Relaxed structures from a DFT study of CHCHNH2 adsorbed on Al/Ni-terminated NiAl(110)

They can include metastable forms and reference structures, such as a clean host or a free molecule. Learned potentials proposed many of the starting structures, and made any amorphous part.

A slab (Al32C2H4NNi32), relaxed in rev-vdW-DF2 with the first 32 atoms held:
71
Lattice="9.9787 0 0 -3.3262 9.408 0 0 0 22.5" pbc="T T F"
Ni 0 0 6
Al 2.495 0 6
Ni 4.989 0 6
Al 7.484 0 6
Al -0.832 2.352 6
Ni 1.663 2.352 6
Al 4.158 2.352 6
Ni 6.652 2.352 6
Ni -1.663 4.704 6
Al 0.832 4.704 6
Ni 3.326 4.704 6
Al 5.821 4.704 6
Al -2.495 7.056 6
Ni 0 7.056 6
Al 2.495 7.056 6
Ni 4.989 7.056 6
Al 0.832 1.176 8.037
Ni 3.326 1.176 8.037
Al 5.821 1.176 8.037
Ni 8.316 1.176 8.037
Ni 0 3.528 8.037
Al 2.495 3.528 8.037
Ni 4.989 3.528 8.037
Al 7.484 3.528 8.037
Al -0.832 5.88 8.037
Ni 1.663 5.88 8.037
Al 4.158 5.88 8.037
Ni 6.653 5.88 8.037
Ni -1.663 8.232 8.037
Al 0.832 8.232 8.037
Ni 3.326 8.232 8.037
Al 5.821 8.232 8.037
Al -0.83 2.36 10.025
Al 0.817 4.706 10.041
Ni 3.329 4.702 10.039
Ni 8.313 4.705 10.025
Ni -0.008 7.048 10.018
Al 2.483 7.058 10.021
Ni 4.989 7.057 10.016
Al 7.48 7.057 10.046
Ni -3.322 9.406 10.015
Al 2.507 0.004 10.094
Ni 5 0.04 10.102
Ni 1.692 2.326 10.072
Al 4.156 2.35 10.086
Ni 6.626 2.359 10.073
Al 5.816 4.703 10.079
Al 4.171 9.406 10.053
Ni 8.365 1.209 11.946
Ni 3.309 8.181 11.936
Ni -0.035 3.528 11.966
Ni 1.658 5.902 11.958
Ni 6.663 5.921 11.983
Ni -1.708 8.203 11.984
Al 0.79 1.158 12.14
Ni 4.97 3.533 12.088
Al 2.41 3.594 12.062
Al 7.476 3.557 12.145
Al 4.165 5.897 12.136
Al 0.792 8.208 12.098
Al 5.951 1.143 12.178
Ni 3.241 1.188 12.178
Al -0.836 5.879 12.164
Al 5.792 8.244 12.159
C 3.805 2.737 13.472
H 2.995 3.261 14.043
N 5.437 1.044 14.131
C 4.029 1.464 14.067
H 5.545 0.074 14.457
H 5.989 1.662 14.743
H 3.42 1.113 14.907

A slab (Al32C2H4NNi32), relaxed in rev-vdW-DF2 with the first 32 atoms held:
71
Lattice="9.9787 0 0 -3.3262 9.408 0 0 0 22.5" pbc="T T F"
Ni 0 0 6
Al 2.495 0 6
Ni 4.989 0 6
Al 7.484 0 6
Al -0.832 2.352 6
Ni 1.663 2.352 6
Al 4.158 2.352 6
Ni 6.652 2.352 6
Ni -1.663 4.704 6
Al 0.832 4.704 6
Ni 3.326 4.704 6
Al 5.821 4.704 6
Al -2.495 7.056 6
Ni 0 7.056 6
Al 2.495 7.056 6
Ni 4.989 7.056 6
Al 0.832 1.176 8.037
Ni 3.326 1.176 8.037
Al 5.821 1.176 8.037
Ni 8.316 1.176 8.037
Ni 0 3.528 8.037
Al 2.495 3.528 8.037
Ni 4.989 3.528 8.037
Al 7.484 3.528 8.037
Al -0.832 5.88 8.037
Ni 1.663 5.88 8.037
Al 4.158 5.88 8.037
Ni 6.653 5.88 8.037
Ni -1.663 8.232 8.037
Al 0.832 8.232 8.037
Ni 3.326 8.232 8.037
Al 5.821 8.232 8.037
Ni 5.005 0.002 10.047
Ni 1.658 2.356 10.016
Al 4.147 2.351 10.032
Ni 3.315 4.704 10.02
Al 5.812 4.715 10.04
Al 2.483 7.043 10.032
Al -2.495 7.069 10.032
Ni -0.007 7.064 10.018
Ni 4.985 7.055 10.011
Al -0.829 9.403 10.036
Al 7.493 0.024 10.105
Ni 9.959 0.026 10.066
Ni 6.647 2.359 10.126
Al 9.128 2.357 10.079
Al 0.827 4.709 10.053
Ni 8.306 4.685 10.077
Ni 4.949 3.537 11.929
Ni 3.295 8.157 11.935
Ni 3.332 1.168 11.954
Ni 0.071 3.556 11.978
Ni 1.666 5.883 11.983
Ni 6.65 5.93 11.95
Ni -1.661 8.223 11.969
Ni 8.467 1.095 12.137
Al 0.925 1.158 12.097
Al -0.823 5.911 12.131
Al 5.814 8.189 12.147
Al 5.771 1.171 12.188
Al 2.51 3.527 12.164
Al 7.391 3.646 12.21
Al 4.16 5.868 12.158
Al 0.821 8.223 12.15
C 8.346 2.595 13.598
N 6.415 1.14 14.128
C 7.881 1.357 14.083
H -0.681 2.925 14.056
H 6.208 0.194 14.474
H 5.954 1.823 14.749
H 8.422 0.797 14.853

A slab (Al32C2H4NNi32), relaxed in rev-vdW-DF2 with the first 32 atoms held:
71
Lattice="9.9787 0 0 -3.3262 9.408 0 0 0 22.5" pbc="T T F"
Ni 0 0 6
Al 2.495 0 6
Ni 4.989 0 6
Al 7.484 0 6
Al -0.832 2.352 6
Ni 1.663 2.352 6
Al 4.158 2.352 6
Ni 6.652 2.352 6
Ni -1.663 4.704 6
Al 0.832 4.704 6
Ni 3.326 4.704 6
Al 5.821 4.704 6
Al -2.495 7.056 6
Ni 0 7.056 6
Al 2.495 7.056 6
Ni 4.989 7.056 6
Al 0.832 1.176 8.037
Ni 3.326 1.176 8.037
Al 5.821 1.176 8.037
Ni 8.316 1.176 8.037
Ni 0 3.528 8.037
Al 2.495 3.528 8.037
Ni 4.989 3.528 8.037
Al 7.484 3.528 8.037
Al -0.832 5.88 8.037
Ni 1.663 5.88 8.037
Al 4.158 5.88 8.037
Ni 6.653 5.88 8.037
Ni -1.663 8.232 8.037
Al 0.832 8.232 8.037
Ni 3.326 8.232 8.037
Al 5.821 8.232 8.037
Al 2.486 0.011 10.04
Ni 9.968 0 10.02
Al 9.135 2.339 10.032
Ni 1.659 2.351 10.011
Al 4.157 2.364 10.032
Ni 6.645 2.36 10.018
Ni -1.649 4.706 10.047
Al 5.822 4.699 10.036
Ni 4.983 7.06 10.016
Al 7.473 7.055 10.033
Al 7.48 0.005 10.052
Al 0.84 4.728 10.105
Ni 3.305 4.729 10.067
Ni -0.006 7.063 10.127
Al 2.475 7.061 10.08
Ni 1.653 9.388 10.078
Ni -0.033 3.453 11.935
Ni -1.703 8.242 11.928
Ni 3.323 1.225 11.951
Ni 8.318 1.179 11.983
Ni 4.99 3.519 11.969
Ni 6.656 5.872 11.953
Ni 3.399 8.262 11.975
Al 5.828 1.206 12.132
Al 2.487 3.484 12.147
Al 7.472 3.518 12.149
Ni 1.81 5.798 12.139
Al 4.249 5.863 12.097
Al 0.833 1.164 12.158
Al -0.885 5.874 12.186
Al 5.836 8.23 12.164
Al 0.739 8.348 12.212
C 1.685 7.293 13.605
N -0.249 5.84 14.128
C 1.217 6.054 14.086
H 2.637 7.62 14.062
H -0.457 4.893 14.472
H -0.71 6.522 14.749
H 1.756 5.491 14.855

A slab (Al32C2H4NNi32), relaxed in rev-vdW-DF2 with the first 32 atoms held:
71
Lattice="9.9787 0 0 -3.3262 9.408 0 0 0 22.5" pbc="T T F"
Ni 0 0 6
Al 2.495 0 6
Ni 4.989 0 6
Al 7.484 0 6
Al -0.832 2.352 6
Ni 1.663 2.352 6
Al 4.158 2.352 6
Ni 6.652 2.352 6
Ni -1.663 4.704 6
Al 0.832 4.704 6
Ni 3.326 4.704 6
Al 5.821 4.704 6
Al -2.495 7.056 6
Ni 0 7.056 6
Al 2.495 7.056 6
Ni 4.989 7.056 6
Al 0.832 1.176 8.037
Ni 3.326 1.176 8.037
Al 5.821 1.176 8.037
Ni 8.316 1.176 8.037
Ni 0 3.528 8.037
Al 2.495 3.528 8.037
Ni 4.989 3.528 8.037
Al 7.484 3.528 8.037
Al -0.832 5.88 8.037
Ni 1.663 5.88 8.037
Al 4.158 5.88 8.037
Ni 6.653 5.88 8.037
Ni -1.663 8.232 8.037
Al 0.832 8.232 8.037
Ni 3.326 8.232 8.037
Al 5.821 8.232 8.037
Ni 9.976 0.005 10.027
Ni 1.666 2.343 10.026
Al -0.823 2.362 10.038
Ni 8.311 4.711 10.044
Ni 0.002 7.038 10.026
Al 2.488 7.041 10.039
Al -2.485 7.074 10.03
Ni 4.997 7.059 10.016
Al -0.84 9.391 10.037
Al 4.156 9.405 10.048
Ni 4.985 0.005 10.058
Al 4.171 2.357 10.111
Ni 6.651 2.351 10.092
Al 0.842 4.694 10.053
Ni 3.361 4.678 10.076
Al 5.83 4.702 10.055
Ni 8.334 1.193 11.932
Ni 6.687 5.961 11.931
Ni 3.306 8.216 11.949
Ni 3.261 1.107 11.956
Ni 0.004 3.529 11.986
Ni 1.652 5.859 11.979
Ni -1.678 8.224 11.982
Ni 5.023 3.65 12.098
Al 4.13 5.936 12.113
Al 0.815 8.2 12.145
Al 0.817 1.173 12.17
Al 5.81 1.151 12.203
Al 2.497 3.501 12.155
Al 7.509 3.525 12.175
Al -0.829 5.877 12.173
Al 5.799 8.255 12.162
C 5.83 3.721 13.878
N 5.782 1.323 14.26
H 6.003 4.689 14.367
H 4.818 1.036 14.502
H 6.42 0.635 14.682
C 6.037 2.678 14.713
H 6.355 2.778 15.756

A slab (Al32C2H4NNi32), relaxed in rev-vdW-DF2 with the first 32 atoms held:
71
Lattice="9.9787 0 0 -3.3262 9.408 0 0 0 22.5" pbc="T T F"
Ni 0 0 6
Al 2.495 0 6
Ni 4.989 0 6
Al 7.484 0 6
Al -0.832 2.352 6
Ni 1.663 2.352 6
Al 4.158 2.352 6
Ni 6.652 2.352 6
Ni -1.663 4.704 6
Al 0.832 4.704 6
Ni 3.326 4.704 6
Al 5.821 4.704 6
Al -2.495 7.056 6
Ni 0 7.056 6
Al 2.495 7.056 6
Ni 4.989 7.056 6
Al 0.832 1.176 8.037
Ni 3.326 1.176 8.037
Al 5.821 1.176 8.037
Ni 8.316 1.176 8.037
Ni 0 3.528 8.037
Al 2.495 3.528 8.037
Ni 4.989 3.528 8.037
Al 7.484 3.528 8.037
Al -0.832 5.88 8.037
Ni 1.663 5.88 8.037
Al 4.158 5.88 8.037
Ni 6.653 5.88 8.037
Ni -1.663 8.232 8.037
Al 0.832 8.232 8.037
Ni 3.326 8.232 8.037
Al 5.821 8.232 8.037
Ni 4.967 0.023 10.048
Al 9.135 2.348 10.035
Ni 6.633 2.357 10.032
Ni 8.309 4.702 10.028
Ni -0.004 7.064 10.024
Al 2.494 7.066 10.037
Ni 4.987 7.063 10.018
Al 4.16 9.404 10.046
Ni 6.649 9.402 10.014
Al 2.497 0.022 10.09
Ni 1.671 2.385 10.063
Al 4.14 2.36 10.07
Al 0.815 4.718 10.055
Ni 3.305 4.679 10.086
Al 5.808 4.702 10.075
Al 7.483 7.055 10.056
Ni 8.329 1.173 11.977
Ni -0.042 3.512 11.958
Ni 5.051 3.504 12.035
Ni 1.659 5.927 11.961
Ni 6.656 5.894 11.987
Ni -1.681 8.218 11.986
Ni 3.329 8.22 11.978
Al 5.898 1.128 12.082
Al 0.81 1.158 12.08
Ni 3.411 1.153 12.099
Al 4.164 5.909 12.115
Al 0.823 8.219 12.148
Al 7.496 3.534 12.153
Al 2.371 3.613 12.236
Al -0.833 5.88 12.162
Al 5.819 8.231 12.162
C 3.572 2.708 13.544
H 4.562 3.173 13.842
C 3.23 1.71 14.461
H 2.194 1.376 14.561
H 5.056 1.335 15.337
N 4.049 1.228 15.44
H 3.754 0.41 15.961
